Relaxed structures: F-43m BeS(111)B on Fd-3m Ge(111)

4 cells of BeS(111)B on 3 of Ge(111), with [1-10] along [1-21]; the film is strained by +0.7% and +0.7% in the plane and −0.2% along its normal. The learned potential PET-MAD placed the film on the substrate, for up to three pairs of terminations. DFT then relaxed up to 6 Å on each side of the interface, with the rest of the substrate held and the rest of the film rigid, and the same atoms of each slab alone.

The interface (32 Be, 42 Ge, 3 H and 32 S atoms), relaxed in r2SCAN+rVV10:
109
Lattice="0 6.9296 0 -6.0012 -3.4648 0 0 0 57.6" pbc="T T F"
H -5.991 1.156 6.515
H -1.99 1.156 6.515
H -3.99 4.621 6.515
Ge -5.992 1.157 8.056
Ge -1.992 1.157 8.056
Ge -3.992 4.622 8.056
Ge -5.993 -1.153 8.836
Ge -3.993 2.312 8.836
Ge -1.992 5.776 8.836
Ge -5.994 -1.154 11.281
Ge -3.993 2.311 11.281
Ge -1.993 5.775 11.281
Ge -3.994 0.001 12.103
Ge -5.994 3.465 12.103
Ge -1.993 3.465 12.103
Ge -4.001 0 14.552
Ge 0 0 14.552
Ge -2 3.465 14.552
Ge -4.001 -2.31 15.368
Ge -2 1.155 15.368
Ge 0 4.62 15.368
Ge -4.001 -2.31 17.819
Ge -2 1.155 17.819
Ge 0 4.62 17.819
Ge -2 -1.155 18.635
Ge -4.001 2.31 18.635
Ge 0 2.31 18.635
Ge -2 -1.155 21.085
Ge -4.001 2.31 21.085
Ge 0 2.31 21.085
Ge -4.001 0 21.902
Ge 0 0 21.902
Ge -2 3.465 21.902
Ge -4.013 0.017 24.357
Ge -2.013 3.446 24.358
Ge -5.983 3.465 24.357
Ge -3.988 -2.279 25.168
Ge -1.982 1.125 25.167
Ge -0.037 4.616 25.165
Ge -4.044 -2.296 27.635
Ge -5.998 1.108 27.631
Ge -1.965 1.182 27.634
Ge -4.002 2.306 28.243
Ge -2.001 5.772 28.46
Ge 0 2.307 28.553
Be -4.004 2.304 30.377
S -2.005 5.77 31.083
S -4.958 0.648 31.403
S -2.092 2.308 31.402
S -4.964 3.96 31.401
Be -3.963 -1.161 31.953
Be -1.027 0.537 31.952
Be -1.024 4.075 31.952
Be -4.005 2.306 32.428
S -3.984 -1.16 34.123
S -1.014 0.555 34.122
S -1.014 4.056 34.122
S -4.005 2.306 34.388
Be -0.004 2.305 34.83
Be -2.983 0.536 34.894
Be -2.983 4.075 34.894
Be -0.046 5.77 34.894
S -3.004 0.573 36.987
S -0.003 2.305 36.987
S -3.004 4.037 36.987
S -0.003 5.77 36.987
Be -5.004 0.573 37.683
Be -2.003 2.305 37.683
Be -5.004 4.038 37.683
Be -2.003 5.77 37.683
S -5.004 0.573 39.791
S -2.004 2.305 39.791
S -5.004 4.037 39.791
S -2.004 5.77 39.791
Be -4.004 -1.16 40.487
Be -1.003 0.573 40.487
Be -4.004 2.305 40.487
Be -1.003 4.038 40.487
S -4.004 -1.16 42.595
S -1.003 0.573 42.595
S -4.004 2.305 42.595
S -1.003 4.037 42.595
Be -3.004 0.573 43.291
Be -0.003 2.305 43.291
Be -3.004 4.038 43.291
Be -0.003 5.77 43.291
S -3.004 0.573 45.399
S -0.003 2.305 45.399
S -3.004 4.037 45.399
S -0.003 5.77 45.399
Be -5.004 0.573 46.094
Be -2.003 2.305 46.094
Be -5.004 4.038 46.094
Be -2.003 5.77 46.094
S -2.007 -1.158 48.195
S -5.001 0.57 48.194
S -2.008 2.299 48.194
S -5.007 4.034 48.188
Be -1.006 4.035 48.833
Be -4.005 -1.161 48.918
Be -1.009 0.57 48.92
Be -4.004 2.299 48.92
S -3.977 -1.106 51.021
S -1.071 0.571 51.023
S -3.977 2.252 51.022
S -1.006 4.036 51.002
Be -5.954 -1.257 51.105
Be -5.954 2.401 51.105
Be -3.118 4.038 51.104

The strained slab of F-43m BeS(111)B alone (32 Be and 32 S atoms), relaxed in r2SCAN+rVV10:
64
Lattice="0 6.9296 0 -6.0012 -3.4648 0 0 0 33.6" pbc="T T F"
Be -0.007 5.769 6.707
S -5.031 0.613 7.113
S -2.007 2.305 7.124
S -5.031 3.997 7.112
S -1.961 5.77 7.112
Be -4.007 -1.16 7.836
Be -1.067 0.677 7.924
Be -3.887 2.305 7.924
Be -1.067 3.933 7.924
S -4.007 -1.159 9.938
S -1.007 0.574 10.012
S -4.006 2.306 10.012
S -1.007 4.037 10.012
Be -3.004 0.578 10.683
Be -0.011 2.306 10.683
Be -3.004 4.034 10.683
Be -0.006 5.771 10.688
S -3.005 0.574 12.787
S -0.005 2.307 12.787
S -3.005 4.039 12.787
S -0.005 5.771 12.787
Be -5.006 -2.891 13.483
Be -2.005 -1.158 13.483
Be -5.006 0.574 13.483
Be -2.005 2.307 13.483
S -5.006 -2.891 15.591
S -2.005 -1.158 15.591
S -5.006 0.574 15.591
S -2.005 2.307 15.591
Be -4.005 -1.158 16.287
Be -1.005 0.574 16.287
Be -4.005 2.307 16.287
Be -1.005 4.039 16.287
S -4.006 -1.158 18.395
S -1.005 0.574 18.395
S -4.006 2.306 18.395
S -1.005 4.039 18.395
Be -3.005 0.574 19.09
Be -0.005 2.307 19.09
Be -3.005 4.039 19.09
Be -0.005 5.771 19.09
S -3.005 0.574 21.198
S -0.005 2.307 21.198
S -3.005 4.039 21.198
S -0.005 5.771 21.198
Be -5.006 -2.891 21.894
Be -2.005 -1.158 21.894
Be -5.006 0.574 21.894
Be -2.005 2.307 21.894
S -2.009 -1.157 23.995
S -5.003 0.571 23.994
S -2.009 2.3 23.994
S -5.008 4.036 23.988
Be -1.007 4.036 24.633
Be -4.007 -1.16 24.718
Be -1.01 0.572 24.72
Be -4.006 2.301 24.72
S -3.978 -1.105 26.82
S -1.073 0.573 26.822
S -3.978 2.254 26.822
S -1.007 4.037 26.802
Be -5.956 -1.256 26.905
Be -5.955 2.402 26.904
Be -3.12 4.04 26.903

The interface (32 Be, 42 Ge, 3 H and 32 S atoms), relaxed in r2SCAN+rVV10:
109
Lattice="0 6.9296 0 -6.0012 -3.4648 0 0 0 60.48" pbc="T T F"
H -5.991 1.156 6.927
H -1.99 1.156 6.927
H -3.99 4.621 6.927
Ge -5.992 1.157 8.469
Ge -1.992 1.157 8.469
Ge -3.992 4.622 8.469
Ge -5.993 -1.153 9.248
Ge -3.993 2.312 9.248
Ge -1.992 5.776 9.248
Ge -5.994 -1.154 11.693
Ge -3.993 2.311 11.693
Ge -1.993 5.775 11.693
Ge -3.994 0.001 12.515
Ge -5.994 3.465 12.515
Ge -1.993 3.465 12.515
Ge -4.001 0 14.964
Ge 0 0 14.964
Ge -2 3.465 14.964
Ge -4.001 -2.31 15.781
Ge -2 1.155 15.781
Ge 0 4.62 15.781
Ge -4.001 -2.31 18.231
Ge -2 1.155 18.231
Ge 0 4.62 18.231
Ge -2 -1.155 19.048
Ge -4.001 2.31 19.048
Ge 0 2.31 19.048
Ge -2 -1.155 21.498
Ge -4.001 2.31 21.498
Ge 0 2.31 21.498
Ge -4.001 0 22.314
Ge 0 0 22.314
Ge -2 3.465 22.314
Ge -3.986 -0.023 24.767
Ge -5.991 3.433 24.776
Ge -2.006 3.46 24.752
Ge -5.996 1.103 25.581
Ge -1.986 1.158 25.557
Ge -3.997 4.597 25.61
Ge -5.954 0.927 28.037
Ge -1.814 1.145 27.998
Ge -4.009 4.586 28.084
Ge -3.951 2.193 28.604
Ge -1.912 5.729 28.651
Ge -5.91 -1.279 29.225
S -1.902 0.039 31.147
S -1.971 3.689 31.112
S -4.849 1.87 31.157
Be -1.001 1.906 31.477
Be -0.887 5.29 31.891
Be -3.646 0.461 31.991
Be -3.644 3.237 32.04
S -0.75 1.834 33.799
S -3.801 0.091 33.979
S -3.801 3.565 34.018
S -0.79 5.293 33.976
Be -5.822 -3.348 34.624
Be -5.816 0.075 34.622
Be -2.726 1.822 34.625
Be -2.77 5.295 34.644
S -5.79 0.097 36.739
S -2.789 1.829 36.739
S -5.79 3.562 36.739
S -2.789 5.294 36.739
Be -4.79 -1.635 37.435
Be -1.789 0.097 37.435
Be -4.79 1.829 37.435
Be -1.789 3.562 37.435
S -4.79 -1.636 39.543
S -1.789 0.097 39.543
S -4.79 1.829 39.543
S -1.789 3.562 39.543
Be -3.789 0.097 40.239
Be -0.789 1.829 40.239
Be -3.789 3.562 40.239
Be -0.789 5.294 40.239
S -3.789 0.097 42.347
S -0.789 1.829 42.347
S -3.789 3.562 42.347
S -0.789 5.294 42.347
Be -5.79 0.097 43.043
Be -2.789 1.829 43.043
Be -5.79 3.562 43.043
Be -2.789 5.294 43.043
S -5.79 0.097 45.151
S -2.789 1.829 45.151
S -5.79 3.562 45.151
S -2.789 5.294 45.151
Be -4.79 -1.635 45.846
Be -1.789 0.097 45.846
Be -4.79 1.829 45.846
Be -1.789 3.562 45.846
S -4.791 -1.636 47.962
S -1.79 0.092 47.973
S -4.791 1.825 47.971
S -1.788 3.56 47.971
Be -3.79 0.094 48.626
Be -0.791 1.826 48.626
Be -3.791 3.56 48.616
Be -0.789 5.291 48.605
S -3.774 0.121 50.783
S -0.825 1.824 50.784
S -3.778 3.533 50.761
S -0.789 5.287 50.84
Be -5.765 -3.326 51.039
Be -2.843 -1.642 51.042
Be -5.766 0.044 51.046
Be -2.804 1.842 51.774
S -2.844 1.895 53.645

The strained slab of F-43m BeS(111)B alone (32 Be and 32 S atoms), relaxed in r2SCAN+rVV10:
64
Lattice="0 6.9296 0 -6.0012 -3.4648 0 0 0 35.84" pbc="T T F"
S -1.759 0.027 6.637
S -4.785 1.774 6.637
S -1.759 3.521 6.637
Be -0.767 5.239 7.406
Be -3.546 0.425 7.458
Be -1.21 1.774 7.458
Be -3.546 3.123 7.458
S -3.776 0.026 9.489
S -0.748 1.774 9.489
S -3.776 3.523 9.489
S -0.766 5.239 9.521
Be -5.778 0.06 10.181
Be -2.767 1.774 10.195
Be -5.778 3.489 10.181
Be -2.745 5.239 10.181
S -5.766 0.042 12.294
S -2.765 1.775 12.294
S -5.766 3.507 12.294
S -2.765 5.24 12.294
Be -4.765 -1.69 12.99
Be -1.764 0.043 12.99
Be -4.765 1.775 12.99
Be -1.764 3.507 12.99
S -4.765 -1.69 15.098
S -1.765 0.043 15.098
S -4.765 1.775 15.098
S -1.765 3.507 15.098
Be -3.765 0.043 15.793
Be -0.764 1.775 15.793
Be -3.765 3.508 15.793
Be -0.764 5.24 15.793
S -3.765 0.042 17.901
S -0.764 1.775 17.901
S -3.765 3.507 17.901
S -0.764 5.24 17.901
Be -5.765 0.043 18.597
Be -2.765 1.775 18.597
Be -5.765 3.507 18.597
Be -2.765 5.24 18.597
S -5.766 0.042 20.705
S -2.765 1.775 20.705
S -5.766 3.507 20.705
S -2.765 5.24 20.705
Be -4.765 -1.69 21.401
Be -1.764 0.043 21.401
Be -4.765 1.775 21.401
Be -1.764 3.507 21.401
S -4.767 -1.69 23.516
S -1.765 0.038 23.528
S -4.767 1.77 23.525
S -1.763 3.505 23.526
Be -3.766 0.04 24.181
Be -0.767 1.772 24.18
Be -3.767 3.506 24.171
Be -0.765 5.237 24.159
S -3.749 0.067 26.338
S -0.801 1.77 26.338
S -3.753 3.478 26.316
S -0.764 5.233 26.394
Be -5.742 -0.011 26.601
Be -5.74 3.55 26.594
Be -2.819 5.234 26.596
Be -2.779 1.788 27.328
S -2.82 1.84 29.2
